Relaxed surfaces of HgCrO4 (Cmcm)

Miller indices refer to the conventional cell with roughly a = 5.7 Å, b = 9.0 Å, c = 7.0 Å. A slab's termination, or an adsorbate's site, needn't be the most stable one. Unless it was free, the lattice is the bulk crystal's, which may come from another functional.

A (112) slab (12 Cr, 12 Hg and 48 O atoms), relaxed in r2SCAN+U with the first 28 atoms held:
72
Lattice="10.5088 0 0 -1.0091 11.9698 0 0 0 23.5279" pbc="T T F"
O 2.341 6.994 8.752
O 7.595 6.994 8.752
O 4.027 4.586 9.409
O 9.282 4.586 9.409
O 0.015 7.89 9.743
O 5.27 7.89 9.743
O 2.726 1.684 9.907
O 7.98 1.684 9.907
Cr 1.572 7.384 10.118
Cr 6.827 7.384 10.118
O 0.896 11.112 10.137
O 6.15 11.112 10.137
Hg 2.123 3.86 10.512
Hg 7.377 3.86 10.512
Hg 4.245 9.845 10.512
Hg 9.5 9.845 10.512
Cr 2.673 0.336 10.907
Cr 7.927 0.336 10.907
O 2.341 8.578 10.887
O 7.595 8.578 10.887
O 1.52 6.036 11.118
O 6.774 6.036 11.118
O 3.221 11.8 11.282
O 8.475 11.8 11.282
O 0.218 3.134 11.616
O 5.472 3.134 11.616
O 1.905 0.726 12.272
O 7.159 0.726 12.272
O -0.424 10.784 5.496
O 4.831 10.783 5.495
O 2.712 11.699 6.682
O 7.966 11.697 6.683
Cr 4.216 11.152 6.888
Cr 9.471 11.152 6.89
O 4.731 5.748 7.082
O 9.986 5.747 7.081
O 3.922 3.125 7.162
O 9.177 3.124 7.162
Hg 2.467 1.661 7.466
Hg 7.72 1.662 7.465
Hg 4.383 7.718 7.524
Hg 9.638 7.717 7.523
O 0.843 0.403 7.649
O 6.098 0.402 7.648
O 4.159 9.724 7.899
O 9.415 9.724 7.9
Cr 4.732 4.323 7.992
Cr 9.987 4.323 7.992
O 1.011 3.841 8.3
O 6.265 3.841 8.3
O 3.234 3.879 12.723
O 8.488 3.878 12.723
Cr 4.766 3.397 13.032
Cr 10.02 3.397 13.032
O 4.33 9.967 13.126
O 9.584 9.968 13.125
O 3.396 7.32 13.376
O 8.644 7.323 13.377
Hg 5.116 0.002 13.503
Hg 10.37 0.004 13.503
Hg 1.776 6.059 13.56
Hg 7.027 6.061 13.562
O 4.767 1.972 13.942
O 10.021 1.974 13.944
O 0.32 4.597 13.863
O 5.576 4.595 13.864
Cr 4.267 8.54 14.139
Cr 9.522 8.54 14.137
O 0.515 7.989 14.345
O 5.769 7.992 14.356
O 3.646 8.913 15.528
O 8.908 8.913 15.529

A (112) slab with H2O added as an adsorbate (12 Cr, 2 H, 12 Hg and 49 O atoms), relaxed in r2SCAN+U with the first 22 atoms held:
75
Lattice="10.5088 0 0 -1.0091 11.9698 0 0 0 23.5279" pbc="T T F"
O -0.424 10.784 5.498
O 4.831 10.783 5.497
O 2.712 11.699 6.684
O 7.966 11.697 6.685
Cr 4.216 11.152 6.89
Cr 9.471 11.152 6.891
O 4.731 5.748 7.084
O 9.986 5.747 7.083
O 3.922 3.125 7.164
O 9.177 3.124 7.163
Hg 2.467 1.661 7.467
Hg 7.72 1.662 7.467
Hg 4.383 7.718 7.526
Hg 9.638 7.717 7.524
O 0.843 0.403 7.651
O 6.098 0.402 7.65
O 4.159 9.724 7.901
O 9.415 9.724 7.902
Cr 4.732 4.323 7.994
Cr 9.987 4.323 7.994
O 1.011 3.841 8.302
O 6.265 3.841 8.302
O 2.147 7.062 8.569
O 7.404 7.078 8.567
O 4.034 4.614 9.401
O 9.288 4.61 9.403
O 0.002 7.816 9.926
O 5.264 7.825 9.933
O 2.521 1.755 10.009
O 7.75 1.763 10.005
Cr 1.583 7.328 10.049
Cr 6.848 7.347 10.049
O 0.751 11.111 10.187
O 5.991 11.118 10.165
Hg 2.102 3.829 10.518
Hg 7.35 3.847 10.513
Hg 4.21 9.823 10.475
Hg 9.476 9.832 10.463
O 2.433 8.518 10.771
O 7.697 8.546 10.762
Cr 2.601 0.333 10.925
Cr 7.845 0.333 10.903
O 1.654 5.911 10.979
O 6.938 5.938 10.981
O 3.177 11.83 11.041
O 8.424 11.841 10.987
O 0.152 3.045 11.63
O 5.409 3.106 11.611
O 2.033 0.585 12.405
O 7.301 0.561 12.403
O 8.466 3.819 12.794
O 3.201 3.883 12.776
Cr 4.739 3.395 13.037
O 4.205 9.899 12.977
O 9.412 9.96 13.012
Cr 9.998 3.336 13.054
O 3.389 7.239 13.301
O 8.624 7.275 13.305
Hg 4.081 11.948 13.435
Hg 9.239 11.942 13.423
Hg 1.771 5.982 13.487
Hg 7.032 6.006 13.512
O 4.745 1.977 13.932
O 0.318 4.55 13.858
O 5.575 4.597 13.86
O 10.017 1.908 13.974
Cr 4.234 8.505 14
Cr 9.499 8.521 14.011
O 0.525 8.036 14.094
O 5.76 8.026 14.175
O 3.639 8.907 15.415
O 8.979 8.855 15.453
O 4.079 11.561 15.929
H 3.848 10.62 16.038
H 4.39 0.099 16.353

A (112) slab with H2O added as an adsorbate (12 Cr, 2 H, 12 Hg and 49 O atoms), relaxed in r2SCAN+U with the first 22 atoms held:
75
Lattice="10.5088 0 0 -1.0091 11.9698 0 0 0 23.5279" pbc="T T F"
O -0.424 10.784 5.498
O 4.831 10.783 5.497
O 2.712 11.699 6.684
O 7.966 11.697 6.685
Cr 4.216 11.152 6.89
Cr 9.471 11.152 6.891
O 4.731 5.748 7.084
O 9.986 5.747 7.083
O 3.922 3.125 7.164
O 9.177 3.124 7.163
Hg 2.467 1.661 7.467
Hg 7.72 1.662 7.467
Hg 4.383 7.718 7.526
Hg 9.638 7.717 7.524
O 0.843 0.403 7.651
O 6.098 0.402 7.65
O 4.159 9.724 7.901
O 9.415 9.724 7.902
Cr 4.732 4.323 7.994
Cr 9.987 4.323 7.994
O 1.011 3.841 8.302
O 6.265 3.841 8.302
O 2.163 7.028 8.587
O 7.413 7.048 8.573
O 4.032 4.604 9.402
O 9.295 4.618 9.404
O 0.023 7.796 9.934
O 5.279 7.819 9.928
O 2.469 1.778 10.014
O 7.751 1.782 9.996
Cr 1.606 7.323 10.063
Cr 6.855 7.332 10.051
O 0.736 11.117 10.183
O 5.982 11.133 10.176
Hg 2.059 3.847 10.525
Hg 7.369 3.851 10.517
Hg 4.216 9.841 10.469
Hg 9.486 9.82 10.469
O 2.45 8.544 10.745
O 7.712 8.532 10.754
Cr 2.579 0.349 10.917
Cr 7.857 0.349 10.895
O 1.701 5.925 11.024
O 6.93 5.923 10.997
O 8.43 11.849 10.958
O 3.161 11.869 11.001
O 0.095 3.065 11.635
O 5.426 3.086 11.658
O 2.036 0.58 12.409
O 7.342 0.593 12.398
O 3.188 3.755 12.797
O 8.419 3.837 12.836
O 4.267 9.986 12.975
O 9.384 9.955 13.005
Cr 4.728 3.336 13.069
Cr 9.957 3.34 13.072
O 8.581 7.269 13.3
O 3.356 7.36 13.257
Hg 9.218 11.936 13.424
Hg 4.048 11.95 13.415
Hg 6.97 6.002 13.512
Hg 1.747 6.036 13.576
O 0.295 4.524 13.875
O 5.477 4.596 13.92
O 4.78 1.91 13.984
O 9.985 1.898 13.977
Cr 9.451 8.515 14.009
Cr 4.237 8.555 14.006
O 0.475 8.022 14.114
O 5.744 8.002 14.202
H 4.022 5.17 15.165
O 3.63 8.935 15.402
O 8.913 8.854 15.441
O 3.143 5.318 15.554
H 2.865 4.459 15.886

A (112) slab with NH3 added as an adsorbate (12 Cr, 3 H, 12 Hg, 1 N and 48 O atoms), relaxed in r2SCAN+U with the first 22 atoms held:
76
Lattice="10.5088 0 0 -1.0091 11.9698 0 0 0 23.5279" pbc="T T F"
O -0.424 10.784 5.498
O 4.831 10.783 5.497
O 2.712 11.699 6.684
O 7.966 11.697 6.685
Cr 4.216 11.152 6.89
Cr 9.471 11.152 6.891
O 4.731 5.748 7.084
O 9.986 5.747 7.083
O 3.922 3.125 7.164
O 9.177 3.124 7.163
Hg 2.467 1.661 7.467
Hg 7.72 1.662 7.467
Hg 4.383 7.718 7.526
Hg 9.638 7.717 7.524
O 0.843 0.403 7.651
O 6.098 0.402 7.65
O 4.159 9.724 7.901
O 9.415 9.724 7.902
Cr 4.732 4.323 7.994
Cr 9.987 4.323 7.994
O 1.011 3.841 8.302
O 6.265 3.841 8.302
O 7.401 7.163 8.533
O 2.144 7.104 8.577
O 4.043 4.615 9.406
O 9.257 4.584 9.398
O -0.072 7.807 9.891
O 5.232 7.866 9.888
O 2.661 1.719 9.985
O 7.819 1.773 9.985
Cr 1.522 7.326 10.046
Cr 6.843 7.444 10.015
O 6.091 11.182 10.104
O 0.86 11.103 10.15
Hg 9.551 9.827 10.439
Hg 2.155 3.816 10.518
Hg 7.312 3.917 10.524
Hg 4.2 9.772 10.46
O 7.658 8.667 10.721
Cr 7.959 0.35 10.828
O 2.324 8.498 10.827
Cr 2.72 0.305 10.894
O 1.567 5.905 10.942
O 8.528 11.882 10.855
O 6.969 6.063 10.955
O 3.287 11.77 11.043
O 0.219 3.063 11.61
O 5.634 3.04 11.747
O 7.48 0.546 12.439
O 2.118 0.57 12.372
O 3.302 4.063 12.593
O 8.527 3.897 12.727
O 4.609 9.636 12.74
O 9.518 10.088 12.945
Cr 10.047 3.406 13.017
Cr 4.826 3.61 13.055
O 8.823 7.385 13.232
Hg 5.668 0.142 13.292
O 3.554 7.151 13.263
Hg 10.292 0.073 13.402
Hg 1.885 6.002 13.451
Hg 7.161 6.218 13.479
O 0.367 4.625 13.802
O 5.634 4.89 13.771
H 2.142 11.896 13.788
Cr 4.384 8.465 13.914
Cr 9.665 8.645 13.95
O 10.038 1.992 13.973
O 0.698 8.203 14.013
O 4.717 2.417 14.128
O 5.831 7.959 14.437
N 2.93 11.719 14.419
H 2.958 10.743 14.76
O 3.592 9.135 15.131
H 3.898 0.416 15.183
O 9.144 8.959 15.397

A (112) slab with NH3 added as an adsorbate (12 Cr, 3 H, 12 Hg, 1 N and 48 O atoms), relaxed in r2SCAN+U with the first 22 atoms held:
76
Lattice="10.5088 0 0 -1.0091 11.9698 0 0 0 23.5279" pbc="T T F"
O -0.424 10.784 5.498
O 4.831 10.783 5.497
O 2.712 11.699 6.684
O 7.966 11.697 6.685
Cr 4.216 11.152 6.89
Cr 9.471 11.152 6.891
O 4.731 5.748 7.084
O 9.986 5.747 7.083
O 3.922 3.125 7.164
O 9.177 3.124 7.163
Hg 2.467 1.661 7.467
Hg 7.72 1.662 7.467
Hg 4.383 7.718 7.526
Hg 9.638 7.717 7.524
O 0.843 0.403 7.651
O 6.098 0.402 7.65
O 4.159 9.724 7.901
O 9.415 9.724 7.902
Cr 4.732 4.323 7.994
Cr 9.987 4.323 7.994
O 1.011 3.841 8.302
O 6.265 3.841 8.302
O 7.399 7.088 8.545
O 2.182 7.022 8.633
O 4 4.582 9.399
O 9.298 4.632 9.403
O 7.874 1.812 9.913
O 5.277 7.913 9.91
O 2.644 1.663 9.955
Cr 6.855 7.38 10.03
O 0.035 7.799 9.954
Cr 1.617 7.355 10.096
O 0.889 11.022 10.111
O 6.195 11.159 10.072
Hg 9.529 9.855 10.432
Hg 2.115 3.739 10.529
Hg 7.402 3.868 10.51
Hg 4.359 9.865 10.483
O 7.747 8.542 10.736
Cr 8.036 0.382 10.796
O 2.439 8.571 10.755
O 8.626 11.923 10.84
Cr 2.713 0.246 10.87
O 6.902 5.973 10.956
O 3.304 11.757 11.023
O 1.75 5.935 11.099
O 0.251 3.09 11.64
O 5.478 3.08 11.589
O 2.11 0.501 12.329
O 7.525 0.602 12.31
O 8.433 3.806 12.706
O 3.284 3.832 12.775
O 4.117 7.428 12.878
O 9.327 9.961 12.922
Cr 9.973 3.312 13.046
Cr 4.833 3.382 13.02
O 4.678 10.091 12.964
Hg 2.035 6.134 13.162
O 8.86 7.192 13.204
Hg 5.302 0.058 13.396
Hg 7.175 6.007 13.442
Hg 9.209 11.928 13.382
O 5.641 4.622 13.802
O 0.725 8.209 13.754
O 0.19 4.446 13.917
Cr 9.656 8.516 13.857
Cr 4.721 8.571 13.853
O 9.98 1.862 13.957
O 4.887 1.965 13.953
O 6.246 8.15 14.214
O 3.846 8.64 15.193
N 2.3 6.267 15.279
O 9.273 8.745 15.364
H 2.784 7.161 15.455
H 2.845 5.495 15.645
H 1.381 6.268 15.706

A (112) slab with NH3 added as an adsorbate (12 Cr, 3 H, 12 Hg, 1 N and 48 O atoms), relaxed in r2SCAN+U with the first 22 atoms held:
76
Lattice="10.5088 0 0 -1.0091 11.9698 0 0 0 23.5279" pbc="T T F"
O -0.424 10.784 5.498
O 4.831 10.783 5.497
O 2.712 11.699 6.684
O 7.966 11.697 6.685
Cr 4.216 11.152 6.89
Cr 9.471 11.152 6.891
O 4.731 5.748 7.084
O 9.986 5.747 7.083
O 3.922 3.125 7.164
O 9.177 3.124 7.163
Hg 2.467 1.661 7.467
Hg 7.72 1.662 7.467
Hg 4.383 7.718 7.526
Hg 9.638 7.717 7.524
O 0.843 0.403 7.651
O 6.098 0.402 7.65
O 4.159 9.724 7.901
O 9.415 9.724 7.902
Cr 4.732 4.323 7.994
Cr 9.987 4.323 7.994
O 1.011 3.841 8.302
O 6.265 3.841 8.302
O 2.166 7.046 8.649
O 7.395 7.11 8.561
O 3.999 4.587 9.399
O 9.296 4.634 9.402
O 2.723 1.669 9.943
O 7.953 1.806 9.903
O 5.254 7.925 9.919
Cr 6.836 7.38 10.045
O 0.005 7.829 9.963
O 6.253 11.164 10.03
Cr 1.592 7.366 10.112
O 0.972 11.038 10.064
Hg 9.559 9.851 10.421
Hg 2.135 3.738 10.527
Hg 7.415 3.856 10.502
Hg 4.383 9.862 10.48
Cr 2.786 0.243 10.843
Cr 8.1 0.364 10.768
O 7.72 8.521 10.773
O 2.413 8.568 10.783
O 8.694 11.884 10.813
O 6.874 5.959 10.954
O 3.382 11.742 11.011
O 1.718 5.941 11.103
O 0.272 3.071 11.613
O 5.506 3.059 11.566
O 2.164 0.481 12.298
O 7.582 0.572 12.281
O 8.467 3.813 12.695
O 3.316 3.837 12.753
O 4.118 7.441 12.859
O 9.412 9.947 12.9
Cr 10.003 3.298 13.024
Cr 4.863 3.372 12.998
O 4.749 10.088 12.975
Hg 2.054 6.132 13.163
O 8.945 7.179 13.202
Hg 5.351 0.055 13.388
Hg 7.231 6.002 13.41
Hg 9.268 11.914 13.356
O 5.683 4.602 13.77
O 0.784 8.208 13.827
Cr 4.765 8.556 13.838
O 9.999 1.846 13.928
O 4.908 1.957 13.935
O 0.237 4.42 13.896
Cr 9.711 8.512 13.865
O 6.288 8.093 14.168
O 3.915 8.623 15.193
N 2.361 6.242 15.28
O 9.269 8.761 15.352
H 2.841 7.137 15.454
H 2.914 5.469 15.629
H 1.45 6.241 15.725

A (112) slab (12 Cr, 12 Hg and 48 O atoms), relaxed in r2SCAN+U with the first 22 atoms held:
72
Lattice="10.5088 0 0 -1.0091 11.9698 0 0 0 23.5279" pbc="T T F"
O -0.424 10.784 5.498
O 4.831 10.783 5.497
O 2.712 11.699 6.684
O 7.966 11.697 6.685
Cr 4.216 11.152 6.89
Cr 9.471 11.152 6.891
O 4.731 5.748 7.084
O 9.986 5.747 7.083
O 3.922 3.125 7.164
O 9.177 3.124 7.163
Hg 2.467 1.661 7.467
Hg 7.72 1.662 7.467
Hg 4.383 7.718 7.526
Hg 9.638 7.717 7.524
O 0.843 0.403 7.651
O 6.098 0.402 7.65
O 4.159 9.724 7.901
O 9.415 9.724 7.902
Cr 4.732 4.323 7.994
Cr 9.987 4.323 7.994
O 1.011 3.841 8.302
O 6.265 3.841 8.302
O 2.158 7.051 8.574
O 7.409 7.054 8.573
O 4.036 4.611 9.403
O 9.29 4.611 9.403
O 0.019 7.811 9.931
O 5.273 7.812 9.935
O 2.481 1.769 10.008
O 7.733 1.769 10.006
Cr 1.598 7.324 10.054
Cr 6.852 7.327 10.054
O 0.73 11.112 10.175
O 5.981 11.113 10.174
Hg 2.092 3.837 10.523
Hg 7.347 3.838 10.523
Hg 4.214 9.825 10.473
Hg 9.47 9.825 10.47
O 2.452 8.521 10.766
O 7.707 8.524 10.765
Cr 2.586 0.335 10.907
Cr 7.84 0.335 10.905
O 1.675 5.913 10.992
O 6.932 5.914 10.99
O 3.165 11.848 10.98
O 8.418 11.848 10.975
O 0.137 3.06 11.64
O 5.394 3.061 11.641
O 2.052 0.566 12.403
O 7.308 0.566 12.402
O 3.202 3.818 12.818
O 8.457 3.821 12.821
O 4.131 9.962 13.013
O 9.378 9.961 13.008
Cr 4.737 3.342 13.07
Cr 9.992 3.342 13.07
O 3.325 7.277 13.319
O 8.577 7.276 13.315
Hg 3.984 11.944 13.43
Hg 9.234 11.942 13.427
Hg 1.746 5.995 13.53
Hg 6.996 5.998 13.531
O 0.316 4.552 13.878
O 5.565 4.556 13.878
O 4.768 1.91 13.98
O 10.021 1.908 13.978
Cr 4.188 8.531 14.031
Cr 9.444 8.53 14.025
O 0.465 8.045 14.137
O 5.717 8.043 14.154
O 3.638 8.883 15.455
O 8.901 8.878 15.452
